Relaxed structures from a DFT study of Mg on Al's site at the antiphase boundary on (110) in IrAl (Pm-3m)

They can include metastable forms and reference structures, such as a clean host or a free molecule. Learned potentials proposed many of the starting structures, and made any amorphous part.

A guest at one site (Al65Ir66Mg), relaxed in r2SCAN:
132
Lattice="0 8.4674 0 -8.9811 0 0 -1.4968 0.7234 23.4705" pbc="T T T"
Ir -8.978 1.734 0.924
Ir -5.984 1.734 0.925
Ir -2.991 1.734 0.925
Al -7.481 3.85 0.934
Al -4.487 3.85 0.934
Al -1.493 3.85 0.934
Ir -8.978 5.968 0.924
Ir -5.984 5.968 0.925
Ir -2.99 5.968 0.925
Al -7.481 8.084 0.934
Al -4.487 8.084 0.934
Al -1.494 8.084 0.934
Ir -5.984 3.85 3.031
Ir -2.991 3.85 3.03
Ir -8.978 3.85 3.029
Ir -8.978 8.085 3.029
Ir -5.984 8.084 3.031
Ir -2.991 8.084 3.031
Al -7.481 1.732 3.054
Al -4.488 1.732 3.054
Al -1.494 1.732 3.054
Al -7.481 5.966 3.054
Al -4.488 5.966 3.055
Al -1.494 5.966 3.054
Ir -8.979 1.728 5.134
Ir -5.984 1.726 5.137
Ir -2.993 1.727 5.137
Ir -8.979 5.962 5.131
Ir -5.985 5.961 5.137
Ir -2.992 5.961 5.137
Al -7.481 3.843 5.175
Al -4.488 3.842 5.177
Al -1.495 3.843 5.175
Al -7.481 8.076 5.177
Al -4.488 8.076 5.18
Al -1.495 8.076 5.177
Ir -8.979 3.84 7.228
Ir -5.984 3.825 7.237
Ir -2.992 3.825 7.237
Ir -8.979 8.057 7.229
Ir -5.985 8.062 7.241
Ir -2.992 8.062 7.241
Al -7.476 1.715 7.301
Al -4.488 1.714 7.324
Al -1.5 1.715 7.301
Al -7.482 5.949 7.313
Al -4.488 5.949 7.309
Al -1.494 5.949 7.313
Ir -8.979 1.61 9.3
Ir -5.998 1.589 9.373
Ir -2.979 1.59 9.373
Al -4.488 3.74 9.446
Al -7.486 3.75 9.443
Al -1.491 3.751 9.443
Ir -8.978 5.829 9.361
Ir -5.981 5.821 9.356
Ir -2.996 5.822 9.356
Al -7.484 7.977 9.451
Al -4.488 7.984 9.453
Al -1.493 7.977 9.451
Mg -8.976 0.446 11.659
Al -5.997 0.443 11.666
Al -2.974 0.444 11.666
Ir -7.447 2.639 11.725
Ir -4.486 2.601 11.737
Ir -1.525 2.64 11.724
Al -8.976 4.683 11.66
Al -5.972 4.683 11.654
Al -2.999 4.684 11.654
Ir -7.434 6.787 11.732
Ir -4.486 6.84 11.74
Ir -1.537 6.788 11.732
Al -8.977 2.467 13.764
Al -5.986 2.478 13.789
Al -2.986 2.478 13.789
Al -8.976 6.724 13.76
Al -5.982 6.709 13.795
Al -2.99 6.709 13.795
Ir -7.483 4.597 13.873
Ir -4.486 4.598 13.864
Ir -1.489 4.597 13.873
Ir -7.46 8.829 13.889
Ir -4.486 8.835 13.864
Ir -1.512 8.829 13.889
Al -8.976 4.581 15.925
Al -5.985 4.581 15.926
Al -2.986 4.581 15.926
Al -8.976 8.814 15.925
Al -5.982 8.815 15.929
Al -2.99 8.815 15.929
Ir -7.481 2.464 15.969
Ir -4.486 2.465 15.966
Ir -1.491 2.464 15.969
Ir -7.482 6.693 15.971
Ir -4.486 6.696 15.966
Ir -1.49 6.693 15.971
Al -8.977 2.457 18.047
Al -5.984 2.458 18.046
Al -2.988 2.458 18.046
Al -8.977 6.691 18.048
Al -5.985 6.691 18.047
Al -2.987 6.691 18.046
Ir -7.48 4.573 18.077
Ir -4.486 4.574 18.073
Ir -1.492 4.572 18.076
Ir -7.48 8.807 18.075
Ir -4.486 8.807 18.073
Ir -1.492 8.807 18.075
Ir -7.48 2.455 20.18
Ir -4.486 2.455 20.178
Ir -1.493 2.455 20.18
Al -8.977 4.572 20.169
Al -5.983 4.573 20.168
Al -2.99 4.573 20.168
Ir -7.48 6.689 20.18
Ir -4.486 6.689 20.178
Ir -1.493 6.689 20.18
Al -8.977 8.806 20.169
Al -5.984 8.806 20.168
Al -2.989 8.806 20.168
Al -8.977 2.456 22.286
Al -5.984 2.456 22.286
Al -2.99 2.456 22.286
Ir -7.48 4.573 22.288
Ir -4.487 4.573 22.287
Ir -1.493 4.573 22.287
Al -8.977 6.69 22.287
Al -5.984 6.69 22.286
Al -2.99 6.69 22.286
Ir -7.48 8.807 22.288
Ir -4.487 8.807 22.287
Ir -1.493 8.807 22.287

A guest at one site (Al65Ir66Mg), relaxed in r2SCAN:
132
Lattice="0 8.4674 0 -8.9811 0 0 -1.4968 0.7234 23.4705" pbc="T T T"
Ir -8.978 1.733 0.927
Ir -5.984 1.733 0.927
Ir -2.99 1.733 0.927
Al -7.481 3.849 0.936
Al -4.487 3.849 0.935
Al -1.494 3.849 0.935
Ir -8.978 5.966 0.928
Ir -5.984 5.966 0.927
Ir -2.99 5.966 0.927
Al -7.481 8.083 0.936
Al -4.487 8.082 0.936
Al -1.494 8.083 0.936
Ir -8.978 3.848 3.033
Ir -5.984 3.847 3.033
Ir -2.991 3.847 3.033
Ir -8.978 8.081 3.033
Ir -5.984 8.081 3.033
Ir -2.991 8.081 3.033
Al -7.481 1.729 3.056
Al -4.488 1.729 3.056
Al -1.494 1.729 3.056
Al -7.481 5.963 3.057
Al -4.488 5.963 3.057
Al -1.494 5.963 3.057
Ir -8.979 1.724 5.139
Ir -5.985 1.723 5.139
Ir -2.991 1.723 5.139
Ir -8.979 5.958 5.14
Ir -5.985 5.957 5.139
Ir -2.991 5.957 5.139
Al -7.481 3.839 5.179
Al -4.488 3.838 5.178
Al -1.494 3.839 5.179
Al -7.482 8.072 5.18
Al -4.488 8.072 5.179
Al -1.494 8.072 5.18
Ir -8.978 3.823 7.24
Ir -5.984 3.821 7.239
Ir -2.992 3.821 7.239
Ir -8.979 8.057 7.241
Ir -5.984 8.056 7.239
Ir -2.992 8.056 7.239
Al -7.482 1.71 7.313
Al -4.488 1.709 7.313
Al -1.494 1.71 7.313
Al -7.482 5.945 7.316
Al -4.488 5.944 7.311
Al -1.493 5.945 7.316
Ir -8.978 1.587 9.364
Ir -5.987 1.583 9.359
Ir -2.989 1.583 9.36
Al -4.488 3.741 9.448
Al -7.48 3.752 9.438
Al -1.497 3.752 9.437
Ir -8.979 5.821 9.366
Ir -5.981 5.824 9.358
Ir -2.996 5.824 9.358
Al -4.488 7.979 9.448
Al -7.485 7.978 9.451
Al -1.491 7.978 9.451
Al -5.984 0.45 11.658
Al -2.987 0.449 11.658
Al -8.976 0.463 11.674
Ir -7.453 2.612 11.684
Ir -4.486 2.604 11.739
Ir -1.52 2.612 11.684
Al -8.976 4.67 11.667
Al -5.979 4.688 11.651
Al -2.993 4.688 11.651
Ir -7.482 6.836 11.723
Ir -4.486 6.84 11.733
Ir -1.49 6.836 11.723
Mg -8.977 2.481 13.802
Al -6.004 2.481 13.783
Al -2.968 2.481 13.783
Ir -7.458 4.634 13.849
Ir -1.514 4.634 13.848
Al -8.977 6.716 13.785
Al -5.979 6.715 13.786
Al -2.993 6.715 13.786
Ir -4.486 4.601 13.858
Ir -7.455 8.8 13.858
Ir -4.486 8.84 13.858
Ir -1.517 8.8 13.858
Al -8.977 4.573 15.907
Al -5.984 4.585 15.922
Al -2.988 4.585 15.922
Al -8.977 8.83 15.908
Al -5.983 8.818 15.924
Al -2.989 8.819 15.924
Ir -7.457 2.466 15.992
Ir -4.486 2.468 15.959
Ir -1.514 2.466 15.992
Ir -7.482 6.698 15.972
Ir -4.486 6.701 15.965
Ir -1.49 6.699 15.972
Al -8.977 2.46 18.046
Al -5.98 2.46 18.048
Al -2.992 2.46 18.048
Al -8.977 6.693 18.047
Al -5.985 6.693 18.047
Al -2.987 6.693 18.047
Ir -7.481 4.578 18.077
Ir -4.486 4.577 18.073
Ir -1.492 4.578 18.077
Ir -7.481 8.806 18.077
Ir -4.486 8.808 18.073
Ir -1.491 8.806 18.077
Ir -7.48 2.456 20.182
Ir -4.487 2.456 20.18
Ir -1.493 2.456 20.182
Al -8.977 4.574 20.168
Al -5.984 4.574 20.167
Al -2.989 4.574 20.167
Ir -7.48 6.69 20.184
Ir -4.487 6.69 20.18
Ir -1.493 6.69 20.184
Al -8.977 8.807 20.168
Al -5.984 8.807 20.167
Al -2.989 8.807 20.167
Al -8.977 2.456 22.287
Al -5.984 2.456 22.287
Al -2.99 2.456 22.287
Ir -7.48 4.573 22.29
Ir -4.487 4.573 22.288
Ir -1.493 4.573 22.29
Al -8.977 6.69 22.288
Al -5.984 6.69 22.287
Al -2.99 6.69 22.287
Ir -7.48 8.807 22.29
Ir -4.487 8.807 22.289
Ir -1.493 8.807 22.29

A guest at one site (Al65Ir66Mg), relaxed in r2SCAN:
132
Lattice="0 8.4674 0 -8.9811 0 0 -1.4968 0.7234 23.4705" pbc="T T T"
Ir -8.978 1.732 0.929
Ir -5.984 1.732 0.93
Ir -2.99 1.732 0.928
Al -7.481 3.849 0.937
Al -4.487 3.849 0.936
Al -1.494 3.849 0.936
Ir -8.978 5.966 0.929
Ir -5.984 5.966 0.929
Ir -2.99 5.966 0.928
Al -7.481 8.082 0.936
Al -4.487 8.082 0.936
Al -1.493 8.082 0.936
Ir -8.978 3.846 3.035
Ir -5.984 3.846 3.035
Ir -2.991 3.846 3.034
Ir -8.978 8.08 3.035
Ir -5.984 8.08 3.035
Ir -2.991 8.08 3.035
Al -7.481 1.728 3.058
Al -4.488 1.728 3.058
Al -1.494 1.728 3.057
Al -7.481 5.962 3.057
Al -4.488 5.962 3.057
Al -1.494 5.962 3.057
Ir -8.979 1.721 5.141
Ir -5.985 1.721 5.141
Ir -2.991 1.721 5.141
Ir -8.979 5.955 5.141
Ir -5.985 5.954 5.141
Ir -2.991 5.954 5.141
Al -7.482 3.836 5.18
Al -4.488 3.836 5.18
Al -1.494 3.836 5.18
Al -7.482 8.07 5.18
Al -4.488 8.07 5.18
Al -1.494 8.07 5.18
Ir -8.978 3.819 7.241
Ir -5.985 3.818 7.242
Ir -2.991 3.818 7.241
Ir -8.979 8.053 7.241
Ir -5.985 8.053 7.242
Ir -2.991 8.053 7.242
Al -7.481 1.707 7.316
Al -4.488 1.706 7.316
Al -1.494 1.707 7.316
Al -7.481 5.94 7.315
Al -4.488 5.94 7.314
Al -1.494 5.94 7.315
Ir -8.978 1.585 9.363
Ir -5.984 1.585 9.364
Ir -2.991 1.585 9.364
Al -7.483 3.743 9.448
Al -4.488 3.742 9.448
Al -1.494 3.743 9.448
Ir -8.979 5.819 9.361
Ir -5.983 5.819 9.361
Ir -2.993 5.819 9.361
Al -7.482 7.976 9.448
Al -4.488 7.975 9.45
Al -1.495 7.976 9.448
Al -8.976 0.447 11.653
Al -5.982 0.447 11.656
Al -2.989 0.447 11.656
Ir -7.482 2.605 11.728
Ir -4.486 2.604 11.732
Ir -1.49 2.605 11.728
Al -8.976 4.681 11.654
Al -5.985 4.681 11.653
Al -2.987 4.681 11.653
Ir -7.483 6.83 11.725
Ir -4.486 6.835 11.733
Ir -1.49 6.83 11.725
Al -8.977 2.469 13.798
Al -5.983 2.486 13.785
Al -2.989 2.486 13.785
Ir -7.482 4.606 13.843
Ir -1.49 4.606 13.843
Al -8.977 6.734 13.797
Al -5.985 6.718 13.785
Al -2.987 6.718 13.785
Ir -7.455 8.843 13.815
Ir -1.517 8.843 13.815
Ir -4.486 4.606 13.852
Ir -4.486 8.839 13.858
Al -8.977 4.589 15.92
Al -5.98 4.588 15.921
Al -2.992 4.588 15.92
Mg -8.977 8.822 15.932
Al -6.003 8.822 15.919
Al -2.969 8.822 15.919
Ir -7.457 2.504 15.956
Ir -4.486 2.468 15.959
Ir -1.515 2.504 15.956
Ir -7.456 6.671 15.957
Ir -4.486 6.706 15.958
Ir -1.515 6.671 15.957
Al -8.977 2.451 18.031
Al -5.984 2.463 18.044
Al -2.988 2.463 18.044
Al -8.977 6.709 18.031
Al -5.984 6.696 18.044
Al -2.989 6.696 18.044
Ir -7.482 4.578 18.08
Ir -4.486 4.579 18.073
Ir -1.49 4.578 18.08
Ir -7.458 8.812 18.103
Ir -4.486 8.813 18.067
Ir -1.515 8.812 18.103
Ir -7.481 2.462 20.186
Ir -4.487 2.46 20.181
Ir -1.492 2.462 20.185
Al -8.977 4.576 20.167
Al -5.985 4.576 20.167
Al -2.988 4.576 20.167
Ir -7.481 6.689 20.185
Ir -4.487 6.691 20.181
Ir -1.492 6.688 20.185
Al -8.977 8.809 20.167
Al -5.981 8.809 20.169
Al -2.992 8.809 20.168
Al -8.977 2.457 22.287
Al -5.985 2.457 22.286
Al -2.989 2.457 22.286
Ir -7.481 4.574 22.294
Ir -4.487 4.574 22.29
Ir -1.493 4.574 22.294
Al -8.977 6.69 22.287
Al -5.985 6.69 22.286
Al -2.989 6.69 22.286
Ir -7.48 8.808 22.292
Ir -4.487 8.808 22.29
Ir -1.493 8.808 22.292

A guest at one site (Al65Ir66Mg), relaxed in r2SCAN:
132
Lattice="0 8.4674 0 -8.9811 0 0 -1.4968 0.7234 23.4705" pbc="T T T"
Ir -8.977 1.736 0.936
Ir -5.985 1.736 0.936
Ir -2.99 1.734 0.931
Al -7.481 3.849 0.936
Al -4.489 3.849 0.937
Al -1.491 3.849 0.937
Ir -8.977 5.963 0.936
Ir -5.985 5.963 0.936
Ir -2.99 5.965 0.931
Al -7.481 8.083 0.936
Al -4.485 8.083 0.936
Al -1.495 8.083 0.936
Ir -8.978 3.846 3.041
Ir -5.984 3.846 3.041
Ir -2.991 3.846 3.038
Ir -8.978 8.08 3.039
Ir -5.984 8.08 3.039
Ir -2.991 8.08 3.037
Al -7.481 1.728 3.058
Al -4.488 1.728 3.057
Al -1.493 1.728 3.057
Al -7.481 5.962 3.058
Al -4.488 5.961 3.057
Al -1.493 5.962 3.057
Ir -8.979 1.72 5.145
Ir -5.984 1.72 5.145
Ir -2.991 1.72 5.143
Ir -8.979 5.954 5.145
Ir -5.984 5.954 5.145
Ir -2.991 5.954 5.143
Al -7.481 3.836 5.182
Al -4.488 3.836 5.181
Al -1.494 3.836 5.181
Al -7.481 8.07 5.181
Al -4.488 8.07 5.181
Al -1.494 8.07 5.181
Ir -8.978 3.818 7.245
Ir -5.984 3.818 7.245
Ir -2.991 3.818 7.244
Ir -8.978 8.052 7.244
Ir -5.985 8.052 7.244
Ir -2.991 8.052 7.244
Al -7.481 1.706 7.317
Al -4.487 1.706 7.316
Al -1.494 1.706 7.316
Al -7.481 5.94 7.317
Al -4.488 5.94 7.316
Al -1.494 5.94 7.316
Ir -8.978 1.586 9.365
Ir -5.984 1.586 9.365
Ir -2.991 1.586 9.364
Al -7.482 3.742 9.448
Al -4.488 3.741 9.449
Al -1.494 3.742 9.448
Ir -8.978 5.82 9.365
Ir -5.984 5.819 9.365
Ir -2.991 5.819 9.365
Al -7.482 7.975 9.449
Al -4.488 7.975 9.449
Al -1.494 7.975 9.448
Al -8.976 0.448 11.653
Al -5.983 0.448 11.653
Al -2.989 0.448 11.653
Ir -7.48 2.603 11.733
Ir -4.486 2.603 11.735
Ir -1.492 2.603 11.733
Al -8.976 4.682 11.653
Al -5.983 4.682 11.653
Al -2.989 4.682 11.653
Ir -7.48 6.837 11.734
Ir -4.486 6.838 11.735
Ir -1.493 6.837 11.734
Al -8.977 2.485 13.785
Al -5.984 2.485 13.786
Al -2.988 2.485 13.786
Al -8.977 6.718 13.785
Al -5.984 6.718 13.786
Al -2.988 6.718 13.786
Ir -7.48 4.606 13.85
Ir -4.486 4.606 13.854
Ir -1.492 4.606 13.85
Ir -7.479 8.84 13.853
Ir -4.486 8.84 13.856
Ir -1.493 8.84 13.853
Ir -7.481 2.474 15.95
Ir -1.491 2.474 15.95
Al -8.977 4.588 15.92
Al -5.985 4.588 15.92
Al -2.987 4.588 15.92
Ir -7.481 6.7 15.95
Ir -1.491 6.7 15.95
Al -8.977 8.822 15.921
Al -5.982 8.822 15.921
Al -2.99 8.822 15.921
Ir -4.486 2.472 15.955
Ir -4.486 6.703 15.955
Al -5.985 2.463 18.044
Al -2.988 2.463 18.044
Al -5.985 6.697 18.044
Al -2.988 6.697 18.044
Ir -7.457 8.813 18.029
Ir -1.516 8.813 18.029
Al -8.977 2.449 18.056
Ir -7.482 4.579 18.054
Ir -4.486 4.579 18.062
Ir -1.491 4.579 18.054
Al -8.977 6.71 18.056
Ir -4.486 8.812 18.069
Ir -7.458 2.493 20.175
Ir -4.487 2.456 20.176
Ir -1.516 2.492 20.175
Al -8.977 4.576 20.165
Al -5.98 4.576 20.166
Al -2.993 4.576 20.166
Ir -7.458 6.659 20.175
Ir -4.487 6.695 20.176
Ir -1.516 6.659 20.175
Mg -8.977 8.81 20.169
Al -6.003 8.81 20.165
Al -2.97 8.81 20.165
Al -8.977 2.444 22.273
Al -5.985 2.457 22.286
Al -2.989 2.457 22.286
Ir -7.483 4.574 22.299
Ir -4.487 4.574 22.292
Ir -1.491 4.574 22.299
Al -8.977 6.704 22.273
Al -5.985 6.691 22.286
Al -2.989 6.691 22.286
Ir -7.458 8.808 22.324
Ir -4.487 8.808 22.285
Ir -1.516 8.808 22.323

A guest at one site (Al65Ir66Mg), relaxed in r2SCAN:
132
Lattice="0 8.4674 0 -8.9811 0 0 -1.4968 0.7234 23.4705" pbc="T T T"
Ir -2.99 1.732 0.925
Al -7.481 3.835 0.923
Al -4.489 3.848 0.936
Al -1.492 3.848 0.936
Ir -8.976 5.966 0.939
Ir -5.986 5.966 0.939
Ir -2.99 5.966 0.931
Al -7.481 8.095 0.923
Al -4.488 8.082 0.936
Al -1.492 8.082 0.936
Ir -9 1.732 0.964
Ir -5.961 1.732 0.964
Ir -8.977 3.849 3.043
Ir -5.985 3.849 3.044
Ir -2.991 3.846 3.038
Ir -8.977 8.075 3.043
Ir -5.985 8.075 3.044
Ir -2.991 8.078 3.038
Al -7.481 1.727 3.058
Al -4.486 1.727 3.058
Al -1.495 1.727 3.058
Al -7.481 5.961 3.058
Al -4.49 5.961 3.059
Al -1.492 5.961 3.059
Ir -8.979 1.72 5.147
Ir -5.985 1.72 5.147
Ir -2.991 1.72 5.145
Ir -8.978 5.953 5.149
Ir -5.985 5.953 5.149
Ir -2.991 5.953 5.145
Al -7.481 3.836 5.181
Al -4.489 3.836 5.18
Al -1.493 3.836 5.18
Al -7.481 8.069 5.181
Al -4.489 8.069 5.18
Al -1.493 8.069 5.18
Ir -8.979 3.818 7.247
Ir -5.985 3.818 7.247
Ir -2.991 3.818 7.245
Ir -8.978 8.052 7.247
Ir -5.985 8.052 7.247
Ir -2.991 8.052 7.245
Al -7.481 1.706 7.317
Al -4.488 1.706 7.316
Al -1.494 1.706 7.317
Al -7.481 5.94 7.317
Al -4.488 5.939 7.316
Al -1.494 5.939 7.316
Ir -8.979 1.587 9.366
Ir -5.984 1.587 9.366
Ir -2.991 1.586 9.366
Al -7.482 3.742 9.448
Al -4.488 3.742 9.448
Al -1.495 3.742 9.448
Ir -8.978 5.82 9.366
Ir -5.984 5.82 9.366
Ir -2.991 5.82 9.365
Al -7.482 7.976 9.448
Al -4.488 7.976 9.448
Al -1.494 7.976 9.448
Al -8.976 0.448 11.653
Al -5.983 0.448 11.654
Al -2.989 0.449 11.653
Ir -7.48 2.604 11.735
Ir -4.486 2.604 11.736
Ir -1.493 2.604 11.735
Al -8.976 4.682 11.653
Al -5.983 4.682 11.653
Al -2.989 4.682 11.653
Ir -7.48 6.838 11.735
Ir -4.486 6.838 11.736
Ir -1.493 6.838 11.735
Al -8.977 2.485 13.785
Al -5.983 2.485 13.785
Al -2.989 2.485 13.785
Al -8.977 6.718 13.784
Al -5.983 6.719 13.785
Al -2.989 6.719 13.785
Ir -7.48 4.606 13.855
Ir -4.486 4.606 13.857
Ir -1.493 4.606 13.855
Ir -7.48 8.84 13.855
Ir -4.486 8.84 13.857
Ir -1.492 8.84 13.855
Al -8.977 4.589 15.92
Al -5.984 4.589 15.921
Al -2.988 4.589 15.921
Al -8.977 8.822 15.92
Al -5.984 8.822 15.921
Al -2.988 8.822 15.921
Ir -7.48 2.471 15.955
Ir -4.486 2.471 15.957
Ir -1.493 2.471 15.955
Ir -7.48 6.704 15.952
Ir -4.486 6.705 15.956
Ir -1.492 6.705 15.952
Al -8.977 2.463 18.044
Al -5.982 2.463 18.043
Al -2.991 2.463 18.043
Al -8.977 6.697 18.044
Al -5.985 6.697 18.043
Al -2.987 6.697 18.043
Ir -7.481 4.583 18.058
Ir -4.486 4.58 18.063
Ir -1.492 4.583 18.058
Ir -7.481 8.809 18.058
Ir -4.486 8.812 18.063
Ir -1.492 8.809 18.058
Ir -7.458 2.459 20.138
Ir -1.516 2.459 20.138
Ir -4.487 2.458 20.177
Al -8.977 4.563 20.178
Al -5.985 4.576 20.166
Al -2.989 4.576 20.166
Ir -7.483 6.692 20.163
Ir -4.487 6.692 20.17
Ir -1.491 6.692 20.163
Al -8.977 8.823 20.178
Al -5.985 8.81 20.166
Al -2.988 8.81 20.166
Mg -8.977 2.457 22.286
Al -6.004 2.457 22.286
Al -2.97 2.457 22.286
Ir -7.458 4.608 22.286
Ir -4.487 4.572 22.286
Ir -1.516 4.608 22.286
Al -8.977 6.691 22.286
Al -5.98 6.691 22.286
Al -2.993 6.691 22.286
Ir -7.458 8.774 22.286
Ir -4.487 8.81 22.286
Ir -1.516 8.773 22.286
